Relaxed structures from a DFT study of Ca on In's site at the inversion domain boundary of the type IDB* on (10-10) in InN (P63mc)

They can include metastable forms and reference structures, such as a clean host or a free molecule. Learned potentials proposed many of the starting structures, and made any amorphous part.

A guest at one site (CaIn143N144, charge -1), relaxed in r2SCAN:
288
Lattice="10.6427 0 0 0 11.4441 0 0 0 36.9844" pbc="T T T"
In 0.005 0.023 0.937
In 3.542 0.023 0.937
N 3.563 3.578 0.949
N 10.628 3.578 0.949
In 7.095 0.016 0.967
N 7.095 3.564 0.958
In 3.554 5.739 0.962
In 7.095 5.735 0.97
In 10.636 5.739 0.962
N 0 9.287 0.952
N 3.548 9.287 0.952
N 7.095 9.289 0.957
N 1.774 0.754 1.835
N 5.319 0.699 1.981
N 8.871 0.698 1.981
In 1.774 2.88 1.964
In 5.32 2.87 1.99
In 8.87 2.87 1.99
N 1.774 6.404 1.972
N 5.324 6.436 1.985
N 8.866 6.436 1.985
In 1.774 8.583 1.995
In 5.318 8.608 1.99
In 8.872 8.608 1.99
Ca 1.774 0.043 4.03
N 1.774 3.554 4.035
N 5.333 3.577 4.029
N 8.857 3.577 4.029
In 1.774 5.739 4.039
In 5.327 5.739 4.038
In 8.863 5.739 4.038
N 1.773 9.168 4.036
N 5.321 9.284 4.038
N 8.869 9.284 4.038
In 5.32 0.021 4.054
In 8.871 0.021 4.054
In 7.095 2.858 5.049
N 7.095 0.697 5.065
N 10.536 0.75 5.137
N 3.655 0.75 5.137
In 3.565 2.873 5.066
In 10.626 2.873 5.065
N 3.557 6.398 5.072
N 7.095 6.43 5.068
N 10.633 6.398 5.072
In 0.008 8.574 5.05
In 3.539 8.574 5.05
In 7.095 8.597 5.053
In 3.568 0.02 7.124
In 7.095 0.019 7.117
In 10.623 0.02 7.124
N 3.549 3.578 7.13
N 7.095 3.563 7.11
N 10.641 3.578 7.13
In 3.549 5.735 7.126
In 7.095 5.729 7.116
In 10.641 5.734 7.126
N 3.552 9.29 7.111
N 7.095 9.295 7.109
N 10.638 9.29 7.111
N 1.774 0.673 8.125
In 1.774 2.881 8.102
In 5.322 2.878 8.107
In 8.869 2.878 8.107
N 1.774 6.42 8.115
N 5.327 6.41 8.119
N 8.864 6.41 8.119
In 1.774 8.628 8.1
In 5.323 8.617 8.103
In 8.867 8.617 8.103
N 5.337 0.675 8.153
N 8.854 0.675 8.153
In 1.774 0.663 10.273
In 5.328 0.668 10.292
In 8.863 0.668 10.292
N 1.774 2.871 10.277
N 5.323 2.877 10.281
N 8.868 2.877 10.281
In 1.774 6.394 10.266
In 5.323 6.389 10.27
In 8.868 6.389 10.27
N 1.774 8.601 10.274
N 5.323 8.596 10.275
N 8.868 8.596 10.276
In 0.002 3.551 11.256
In 3.546 3.551 11.256
In 7.095 3.553 11.262
N 0.002 5.718 11.278
N 3.546 5.718 11.278
N 7.095 5.718 11.283
In -0.001 9.274 11.256
In 3.549 9.274 11.256
In 7.095 9.271 11.261
N 0.001 11.438 11.289
N 3.547 11.438 11.289
N 7.095 11.433 11.305
In 0.001 0.7 13.326
In 3.547 0.7 13.326
In 7.095 0.7 13.337
N 0.001 2.868 13.323
N 3.547 2.868 13.323
N 7.095 2.868 13.328
In 0.001 6.421 13.319
In 3.547 6.421 13.319
In 7.095 6.421 13.324
N 0 8.588 13.322
N 3.548 8.588 13.322
N 7.095 8.587 13.327
In 1.774 3.557 14.336
In 5.32 3.556 14.337
In 8.87 3.556 14.338
N 1.774 5.728 14.344
N 5.32 5.727 14.345
N 8.87 5.727 14.345
In 1.774 9.278 14.335
In 5.321 9.278 14.337
In 8.87 9.278 14.337
N 1.774 0.005 14.35
N 5.319 0.005 14.353
N 8.872 0.005 14.353
In 1.774 0.698 16.391
In 5.32 0.698 16.393
In 8.87 0.698 16.393
N 1.774 2.868 16.393
N 5.321 2.868 16.394
N 8.87 2.868 16.394
In 1.774 6.42 16.387
In 5.321 6.42 16.388
In 8.87 6.42 16.388
N 1.774 8.59 16.391
N 5.321 8.59 16.393
N 8.87 8.59 16.393
N 0.001 0.006 17.418
N 3.547 0.006 17.418
N 7.095 0.007 17.417
In 0.001 3.559 17.41
In 3.547 3.559 17.41
In 7.095 3.559 17.41
N 0.001 5.729 17.415
N 3.547 5.729 17.415
N 7.095 5.729 17.414
In 0.001 9.28 17.41
In 3.547 9.28 17.41
In 7.095 9.28 17.41
In 0.001 0.697 19.461
In 3.548 0.697 19.461
In 7.095 0.697 19.461
N 0 2.868 19.462
N 3.548 2.868 19.462
N 7.095 2.868 19.462
In 0 6.419 19.459
In 3.548 6.419 19.459
In 7.095 6.419 19.459
N 0 8.589 19.461
N 3.548 8.589 19.461
N 7.095 8.589 19.461
N 1.774 0.006 20.485
N 5.322 0.006 20.485
N 8.869 0.006 20.485
In 1.774 3.558 20.481
In 5.322 3.558 20.481
In 8.869 3.558 20.481
N 1.774 5.728 20.484
N 5.322 5.728 20.484
N 8.869 5.728 20.484
In 1.774 9.28 20.481
In 5.322 9.28 20.48
In 8.869 9.28 20.48
In 1.774 0.694 22.533
In 5.322 0.694 22.533
In 8.869 0.694 22.533
N 1.774 2.865 22.53
N 5.322 2.865 22.53
N 8.869 2.865 22.53
In 1.774 6.416 22.533
In 5.322 6.416 22.533
In 8.869 6.416 22.533
N 1.774 8.587 22.529
N 5.322 8.587 22.529
N 8.869 8.587 22.529
In 0 3.559 23.546
In 3.548 3.559 23.546
In 7.095 3.559 23.546
In 0 9.281 23.545
In 3.548 9.281 23.545
In 7.095 9.281 23.545
N 0 0.004 23.552
N 3.548 0.004 23.552
N 7.095 0.004 23.552
N 0 5.726 23.552
N 3.548 5.726 23.552
N 7.095 5.726 23.552
In 0.001 0.688 25.61
In 3.547 0.688 25.61
In 7.095 0.688 25.61
N 0.001 2.853 25.592
N 3.547 2.853 25.592
N 7.095 2.853 25.592
In 0.001 6.409 25.611
In 3.547 6.409 25.611
In 7.095 6.409 25.611
N 0.001 8.574 25.591
N 3.547 8.574 25.591
N 7.095 8.574 25.591
N 1.774 0.011 26.597
N 5.321 0.01 26.594
N 8.87 0.01 26.594
In 1.774 3.526 26.596
In 5.321 3.526 26.595
In 8.87 3.526 26.595
N 1.774 5.733 26.599
N 5.321 5.733 26.598
N 8.869 5.733 26.598
In 1.774 9.248 26.595
In 5.321 9.247 26.594
In 8.869 9.247 26.593
N 5.321 9.265 28.75
N 8.87 9.264 28.749
In 1.774 0.028 28.761
In 5.32 0.028 28.758
In 8.871 0.028 28.758
N 1.774 3.543 28.752
N 5.32 3.543 28.751
N 8.87 3.543 28.751
In 1.774 5.75 28.764
In 5.321 5.749 28.763
In 8.87 5.749 28.763
N 1.774 9.265 28.751
N 7.095 0.705 29.745
In 0 2.868 29.749
In 3.548 2.868 29.749
In 7.095 2.869 29.745
In 0 8.59 29.748
In 3.548 8.591 29.748
In 7.095 8.589 29.744
N 0 0.704 29.753
N 3.548 0.704 29.753
N 0 6.426 29.757
N 3.548 6.426 29.758
N 7.095 6.425 29.755
In 0 0.002 31.81
In 3.548 0.002 31.81
In 7.095 0 31.798
N 0 3.557 31.798
N 3.547 3.557 31.798
N 7.095 3.557 31.794
In 0.001 5.724 31.814
In 3.547 5.724 31.815
In 7.095 5.723 31.811
N 0 9.278 31.796
N 3.548 9.278 31.797
N 7.095 9.277 31.792
N 1.774 0.699 32.813
N 5.327 0.699 32.806
N 8.864 0.699 32.805
In 1.774 2.869 32.829
In 5.323 2.869 32.825
In 8.868 2.869 32.825
N 1.774 6.421 32.822
N 5.323 6.42 32.82
N 8.868 6.419 32.819
In 1.774 8.593 32.828
In 5.323 8.59 32.824
In 8.868 8.59 32.824
In 1.774 0.016 34.875
In 5.332 0.007 34.862
In 8.858 0.007 34.862
N 1.774 3.561 34.871
N 5.324 3.563 34.865
N 8.866 3.563 34.865
In 1.774 5.731 34.882
In 5.322 5.732 34.879
In 8.868 5.732 34.879
N 1.774 9.287 34.866
N 5.325 9.28 34.864
N 8.865 9.28 34.864
N 3.565 0.702 35.855
N 7.095 0.702 35.889
N 10.625 0.702 35.855
In 3.551 2.869 35.901
In 7.095 2.873 35.902
In 10.639 2.869 35.901
N 3.549 6.428 35.888
N 7.095 6.423 35.896
N 10.641 6.428 35.888
In -0.001 8.599 35.899
In 3.548 8.599 35.899
In 7.095 8.594 35.903

A guest at one site (CaIn143N144, charge -1), relaxed in r2SCAN:
288
Lattice="10.6427 0 0 0 11.4441 0 0 0 36.9844" pbc="T T T"
N 3.655 3.619 0.89
N 10.535 3.619 0.89
In 0.009 0.006 0.97
In 3.538 0.006 0.97
In 7.095 0.028 0.966
N 7.095 3.568 0.963
In 3.564 5.745 0.954
In 7.095 5.732 0.971
In 10.625 5.745 0.954
N 3.556 9.27 0.956
N 7.095 9.301 0.959
N 10.633 9.27 0.956
N 1.773 0.593 1.992
N 5.321 0.707 1.989
N 8.869 0.707 1.989
Ca 1.773 2.912 1.999
In 5.319 2.887 1.974
In 8.87 2.887 1.974
N 1.773 6.42 1.992
N 5.332 6.445 1.997
N 8.857 6.445 1.997
In 1.773 8.604 1.989
In 5.326 8.606 1.99
In 8.863 8.606 1.99
In 1.774 0.007 4.033
In 5.318 0.03 4.038
In 8.872 0.03 4.038
N 5.319 3.564 4.046
N 8.871 3.564 4.046
In 5.319 5.736 4.037
In 8.87 5.736 4.037
N 5.324 9.301 4.042
N 8.866 9.301 4.042
In 1.773 5.745 4.063
N 1.774 9.271 4.055
N 1.774 3.618 4.195
In 7.095 8.594 5.05
N -0.001 0.704 5.075
N 3.548 0.704 5.075
N 7.095 0.707 5.07
In 0.005 2.881 5.084
In 3.542 2.881 5.084
In 7.095 2.875 5.052
N 3.562 6.44 5.077
N 7.095 6.426 5.067
N 10.628 6.44 5.077
In 3.554 8.598 5.058
In 10.636 8.598 5.058
In 3.548 0.017 7.12
In 7.095 0.013 7.116
In 10.642 0.017 7.12
N 7.095 3.57 7.117
In 3.551 5.731 7.116
In 7.095 5.735 7.115
In 10.639 5.731 7.116
N 3.549 9.297 7.118
N 7.095 9.292 7.11
N 10.641 9.297 7.118
N 3.565 3.571 7.153
N 10.625 3.571 7.153
N 1.774 0.69 8.119
N 5.325 0.682 8.124
N 8.865 0.682 8.124
In 1.774 2.899 8.109
In 5.332 2.89 8.123
In 8.858 2.89 8.123
N 1.774 6.407 8.113
N 5.324 6.41 8.118
N 8.866 6.41 8.118
In 1.774 8.613 8.101
In 5.322 8.615 8.105
In 8.868 8.615 8.105
In 1.774 0.664 10.271
In 5.322 0.657 10.276
In 8.868 0.657 10.276
N 1.774 2.869 10.281
N 5.326 2.863 10.29
N 8.864 2.863 10.291
In 1.774 6.383 10.266
In 5.322 6.385 10.269
In 8.868 6.385 10.269
N 1.774 8.59 10.272
N 5.322 8.592 10.275
N 8.868 8.592 10.275
In -0.001 3.545 11.259
In 3.548 3.545 11.259
In 7.095 3.545 11.27
N 0 5.711 11.277
N 3.548 5.711 11.277
N 7.095 5.711 11.281
In 0.001 9.266 11.256
In 3.546 9.266 11.256
In 7.095 9.265 11.26
N 0.002 11.431 11.281
N 3.546 11.431 11.281
N 7.095 11.429 11.286
In 0 0.694 13.322
In 3.547 0.694 13.322
In 7.095 0.694 13.325
N 0 2.861 13.324
N 3.547 2.861 13.324
N 7.095 2.86 13.332
In 0 6.416 13.319
In 3.547 6.416 13.319
In 7.095 6.416 13.323
N 0 8.583 13.32
N 3.547 8.583 13.32
N 7.095 8.582 13.323
N 1.774 0 14.344
N 5.32 -0.001 14.345
N 8.87 -0.001 14.345
In 1.774 3.551 14.337
In 5.32 3.551 14.339
In 8.87 3.551 14.339
N 1.774 5.722 14.342
N 5.32 5.722 14.343
N 8.87 5.722 14.343
In 1.774 9.273 14.335
In 5.32 9.273 14.336
In 8.87 9.273 14.336
In 1.774 0.693 16.388
In 5.321 0.693 16.388
In 8.869 0.693 16.388
N 1.774 2.863 16.391
N 5.321 2.863 16.393
N 8.869 2.863 16.393
In 1.774 6.415 16.386
In 5.321 6.416 16.387
In 8.869 6.416 16.387
N 1.774 8.585 16.389
N 5.321 8.586 16.39
N 8.869 8.586 16.39
N 0 0.002 17.413
N 3.547 0.002 17.413
N 7.095 0.002 17.413
In 0 3.554 17.41
In 3.547 3.554 17.41
In 7.095 3.554 17.41
N 0 5.725 17.412
N 3.547 5.725 17.412
N 7.095 5.725 17.412
In 0 9.276 17.409
In 3.547 9.276 17.409
In 7.095 9.276 17.409
In 0 0.693 19.459
In 3.547 0.693 19.459
In 7.095 0.693 19.459
N 0 2.864 19.459
N 3.547 2.864 19.459
N 7.095 2.864 19.459
In 0 6.416 19.458
In 3.547 6.416 19.458
In 7.095 6.416 19.458
N 0 8.586 19.458
N 3.547 8.586 19.458
N 7.095 8.586 19.458
N 1.774 0.003 20.481
N 5.321 0.003 20.481
N 8.869 0.003 20.481
In 1.774 3.555 20.48
In 5.321 3.555 20.48
In 8.869 3.555 20.48
N 1.774 5.725 20.481
N 5.321 5.725 20.481
N 8.869 5.725 20.481
In 1.774 9.277 20.48
In 5.321 9.277 20.48
In 8.869 9.277 20.48
In 1.774 0.691 22.532
In 5.321 0.691 22.532
In 8.869 0.691 22.532
N 1.774 2.862 22.526
N 5.321 2.862 22.526
N 8.869 2.862 22.526
In 1.774 6.414 22.531
In 5.321 6.413 22.531
In 8.869 6.413 22.531
N 1.774 8.584 22.527
N 5.321 8.584 22.527
N 8.869 8.584 22.527
N 0 0.002 23.55
N 3.547 0.002 23.55
N 7.095 0.002 23.55
In 0 3.557 23.544
In 3.547 3.557 23.544
In 7.095 3.557 23.544
N 0 5.724 23.549
N 3.547 5.724 23.549
N 7.095 5.724 23.549
In 0 9.279 23.545
In 3.547 9.279 23.545
In 7.095 9.279 23.545
In 0 0.685 25.61
In 3.547 0.685 25.61
In 7.095 0.686 25.611
N 0.001 2.85 25.587
N 3.546 2.85 25.587
N 7.095 2.851 25.588
In 0 6.408 25.609
In 3.547 6.408 25.609
In 7.095 6.408 25.609
N 0 8.573 25.59
N 3.547 8.573 25.59
N 7.095 8.573 25.59
N 1.774 0.009 26.596
N 5.321 0.009 26.595
N 8.869 0.009 26.595
In 1.774 3.526 26.593
In 5.32 3.526 26.59
In 8.87 3.526 26.59
N 1.774 5.733 26.595
N 5.321 5.733 26.594
N 8.869 5.733 26.594
In 1.774 9.246 26.596
In 5.321 9.246 26.595
In 8.869 9.246 26.595
N 1.773 3.542 28.746
N 5.318 3.541 28.743
N 8.872 3.541 28.743
N 5.32 9.264 28.75
N 8.87 9.264 28.75
In 1.774 0.026 28.763
In 5.32 0.026 28.762
In 8.87 0.026 28.762
In 1.774 5.749 28.763
In 5.32 5.748 28.761
In 8.869 5.748 28.761
N 1.773 9.264 28.751
In 0.001 2.868 29.745
In 3.546 2.868 29.745
In 7.095 2.867 29.733
N 7.095 6.426 29.75
In 7.095 8.59 29.746
N 0 0.703 29.755
N 3.547 0.703 29.755
N 7.095 0.702 29.75
N -0.001 6.426 29.754
N 3.548 6.426 29.754
In 0 8.59 29.75
In 3.547 8.59 29.75
In 0.001 0.004 31.814
In 3.546 0.004 31.814
In 7.095 0.002 31.809
N 0.001 3.56 31.789
N 3.546 3.56 31.789
N 7.095 3.561 31.772
In -0.001 5.727 31.814
In 3.548 5.727 31.814
In 7.095 5.726 31.81
N 0 9.281 31.797
N 3.547 9.281 31.797
N 7.095 9.28 31.793
N 1.773 0.704 32.819
N 5.323 0.7 32.815
N 8.867 0.7 32.815
In 1.773 2.876 32.827
In 5.327 2.872 32.809
In 8.863 2.872 32.809
N 1.773 6.425 32.819
N 5.323 6.426 32.818
N 8.866 6.426 32.818
In 1.773 8.596 32.831
In 5.322 8.596 32.828
In 8.867 8.596 32.828
N 5.337 3.566 34.835
N 8.853 3.566 34.835
In 1.773 0.028 34.884
In 5.323 0.021 34.879
In 8.867 0.021 34.879
N 1.773 3.562 34.864
In 1.773 5.732 34.881
In 5.321 5.732 34.878
In 8.869 5.732 34.878
N 1.773 9.3 34.867
N 5.326 9.294 34.866
N 8.863 9.294 34.866
N 3.552 0.708 35.894
N 7.095 0.715 35.895
N 10.638 0.708 35.894
In 3.568 2.889 35.894
In 7.095 2.891 35.901
In 10.621 2.889 35.894
N 3.548 6.443 35.878
N 7.095 6.428 35.898
N 10.641 6.443 35.878
In 3.548 8.605 35.894
In 7.095 8.599 35.903
In 10.641 8.605 35.894

A guest at one site (CaIn143N144, charge -1), relaxed in r2SCAN:
288
Lattice="10.6427 0 0 0 11.4441 0 0 0 36.9844" pbc="T T T"
Ca 0 0.05 0.956
In 3.546 0.025 0.98
In 7.097 0.025 0.98
N 0 3.558 0.962
N 3.559 3.582 0.957
N 7.084 3.582 0.957
In 0 5.742 0.965
In 3.553 5.743 0.964
In 7.09 5.743 0.964
N 0 9.174 0.963
N 3.547 9.289 0.966
N 7.096 9.289 0.966
N 5.322 0.704 1.993
In 1.791 2.881 1.999
In 5.322 2.868 1.982
In 8.852 2.881 1.999
N 1.784 6.406 1.999
N 5.322 6.438 1.995
N 8.86 6.406 1.999
In 1.765 8.585 1.983
In 5.322 8.608 1.987
In 8.878 8.585 1.984
N 1.882 0.756 2.064
N 8.762 0.756 2.065
In 1.795 0.025 4.046
In 5.322 0.027 4.039
In 8.848 0.025 4.046
N 5.322 3.564 4.041
In 1.775 5.741 4.046
In 5.322 5.735 4.037
In 8.868 5.74 4.046
N 1.779 9.288 4.045
N 5.322 9.295 4.044
N 8.864 9.288 4.045
N 1.775 3.578 4.061
N 8.868 3.578 4.061
In 0 8.602 5.048
N 0 0.696 5.075
N 3.564 0.7 5.104
N 7.079 0.7 5.104
In 0 2.863 5.051
In 3.548 2.863 5.055
In 7.095 2.863 5.055
N 0 6.434 5.071
N 3.553 6.427 5.072
N 7.09 6.427 5.072
In 3.549 8.595 5.053
In 7.094 8.595 5.053
In 0 0.011 7.118
In 3.553 0.007 7.135
In 7.09 0.007 7.136
N 0 3.566 7.115
N 3.55 3.567 7.116
N 7.093 3.567 7.116
In 0 5.731 7.113
In 3.549 5.73 7.117
In 7.094 5.73 7.117
N 0 9.29 7.114
N 3.549 9.286 7.117
N 7.094 9.286 7.117
N 1.773 0.681 8.124
N 5.322 0.68 8.141
N 8.87 0.681 8.125
In 1.775 2.888 8.103
In 5.322 2.885 8.109
In 8.869 2.888 8.103
N 1.774 6.403 8.116
N 5.322 6.402 8.121
N 8.869 6.403 8.116
In 1.773 8.61 8.102
In 5.322 8.607 8.107
In 8.87 8.61 8.102
In 1.773 0.665 10.275
In 5.321 0.667 10.286
In 8.87 0.665 10.275
N 1.774 2.872 10.274
N 5.322 2.874 10.279
N 8.869 2.872 10.274
In 1.774 6.385 10.269
In 5.322 6.384 10.273
In 8.869 6.385 10.269
N 1.774 8.592 10.272
N 5.322 8.591 10.276
N 8.869 8.592 10.272
In 0 3.547 11.256
In 3.546 3.548 11.259
In 7.097 3.548 11.259
N 0 5.713 11.278
N 3.546 5.713 11.28
N 7.097 5.713 11.28
In 0 9.269 11.255
In 3.547 9.268 11.256
In 7.096 9.268 11.256
N 0 11.434 11.282
N 3.545 11.433 11.285
N 7.098 11.433 11.285
In 0 0.696 13.323
In 3.546 0.696 13.326
In 7.097 0.696 13.326
N 0 2.864 13.32
N 3.547 2.863 13.322
N 7.096 2.863 13.322
In 0 6.418 13.32
In 3.547 6.419 13.322
In 7.096 6.419 13.322
N 0 8.585 13.319
N 3.547 8.585 13.32
N 7.096 8.585 13.32
N 1.773 0.001 14.345
N 5.321 0.002 14.344
N 8.87 0.001 14.345
In 1.773 3.553 14.336
In 5.321 3.553 14.336
In 8.87 3.553 14.336
N 1.773 5.724 14.342
N 5.321 5.724 14.342
N 8.87 5.724 14.342
In 1.773 9.275 14.335
In 5.321 9.275 14.335
In 8.869 9.275 14.335
In 1.774 0.695 16.389
In 5.321 0.695 16.388
In 8.869 0.695 16.389
N 1.774 2.865 16.389
N 5.321 2.865 16.389
N 8.869 2.865 16.389
In 1.774 6.417 16.387
In 5.321 6.417 16.387
In 8.869 6.417 16.387
N 1.774 8.587 16.388
N 5.321 8.587 16.388
N 8.869 8.587 16.388
N 0 0.004 17.412
N 3.548 0.004 17.412
N 7.095 0.004 17.412
In 0 3.556 17.409
In 3.548 3.556 17.409
In 7.095 3.556 17.409
N 0 5.726 17.411
N 3.548 5.726 17.411
N 7.095 5.726 17.411
In 0 9.277 17.408
In 3.548 9.277 17.408
In 7.095 9.277 17.408
In 0 0.694 19.458
In 3.548 0.694 19.458
In 7.095 0.694 19.458
N 0 2.865 19.458
N 3.548 2.865 19.458
N 7.095 2.865 19.458
In 0 6.416 19.458
In 3.548 6.416 19.458
In 7.095 6.416 19.458
N 0 8.587 19.457
N 3.548 8.587 19.457
N 7.095 8.587 19.457
N 1.774 0.003 20.479
N 5.321 0.003 20.479
N 8.869 0.003 20.479
In 1.774 3.556 20.48
In 5.321 3.556 20.48
In 8.869 3.556 20.48
N 1.774 5.726 20.48
N 5.321 5.726 20.48
N 8.869 5.726 20.48
In 1.774 9.277 20.479
In 5.321 9.277 20.479
In 8.869 9.277 20.479
In 1.773 0.691 22.53
In 5.321 0.691 22.531
In 8.87 0.691 22.53
N 1.774 2.862 22.526
N 5.321 2.862 22.526
N 8.87 2.862 22.526
In 1.774 6.413 22.532
In 5.321 6.413 22.532
In 8.869 6.413 22.532
N 1.773 8.584 22.525
N 5.321 8.584 22.526
N 8.87 8.584 22.525
N 0 0.001 23.548
N 3.547 0.001 23.545
N 7.096 0.001 23.545
In 0 3.556 23.546
In 3.547 3.556 23.545
In 7.096 3.556 23.545
N 0 5.724 23.549
N 3.547 5.723 23.548
N 7.096 5.723 23.548
In 0 9.278 23.545
In 3.547 9.278 23.544
In 7.096 9.278 23.544
In 0 0.685 25.609
In 3.546 0.685 25.606
In 7.097 0.685 25.606
N 0 2.85 25.59
N 3.547 2.85 25.589
N 7.096 2.85 25.589
In 0 6.407 25.611
In 3.547 6.406 25.61
In 7.096 6.406 25.61
N 0 8.572 25.589
N 3.546 8.571 25.587
N 7.097 8.571 25.587
N 1.774 0.008 26.591
N 5.322 0.005 26.582
N 8.869 0.008 26.591
In 1.774 3.524 26.597
In 5.322 3.524 26.594
In 8.869 3.524 26.597
N 1.774 5.731 26.596
N 5.322 5.731 26.593
N 8.869 5.731 26.596
In 1.774 9.245 26.595
In 5.322 9.242 26.59
In 8.869 9.245 26.595
In 5.322 0.028 28.747
N 5.322 3.544 28.747
N 1.774 9.265 28.749
N 5.322 9.264 28.744
N 8.869 9.265 28.749
In 1.774 0.029 28.759
In 8.869 0.029 28.759
N 1.774 3.544 28.751
N 8.87 3.544 28.751
In 1.774 5.75 28.764
In 5.322 5.749 28.761
In 8.87 5.75 28.764
N 0 0.706 29.746
N 3.553 0.706 29.738
N 7.091 0.706 29.738
In 3.549 2.87 29.748
In 7.094 2.87 29.748
In 0 8.593 29.75
In 3.549 8.591 29.745
In 7.094 8.591 29.745
In 0 2.87 29.752
N 0 6.428 29.756
N 3.549 6.427 29.753
N 7.095 6.427 29.753
In 0.001 0.012 31.81
In 3.559 0.003 31.796
In 7.085 0.003 31.796
N 0 3.561 31.799
N 3.551 3.562 31.793
N 7.093 3.562 31.793
In 0.001 5.728 31.816
In 3.549 5.728 31.813
In 7.095 5.728 31.813
N 0.001 9.287 31.794
N 3.552 9.28 31.791
N 7.092 9.28 31.791
N 1.792 0.704 32.782
N 5.322 0.704 32.817
N 8.852 0.704 32.782
In 1.777 2.871 32.828
In 5.322 2.875 32.829
In 8.866 2.871 32.828
N 1.776 6.43 32.816
N 5.322 6.424 32.824
N 8.868 6.43 32.816
In 1.775 8.601 32.825
In 5.322 8.596 32.83
In 8.869 8.601 32.825
In 1.769 0.025 34.85
In 8.875 0.025 34.85
In 5.322 0.019 34.88
N 1.789 3.581 34.861
N 5.322 3.567 34.87
N 8.854 3.58 34.861
In 1.781 5.741 34.875
In 5.322 5.737 34.883
In 8.863 5.741 34.875
N 1.774 9.289 34.864
N 5.322 9.292 34.869
N 8.869 9.289 34.864
N 0.001 0.758 35.745
N 3.546 0.702 35.893
N 7.098 0.702 35.893
In 0 2.884 35.877
In 3.546 2.874 35.903
In 7.097 2.874 35.903
N 0 6.408 35.884
N 3.551 6.44 35.897
N 7.093 6.44 35.897
In 0 8.588 35.908
In 3.545 8.612 35.903
In 7.098 8.612 35.903
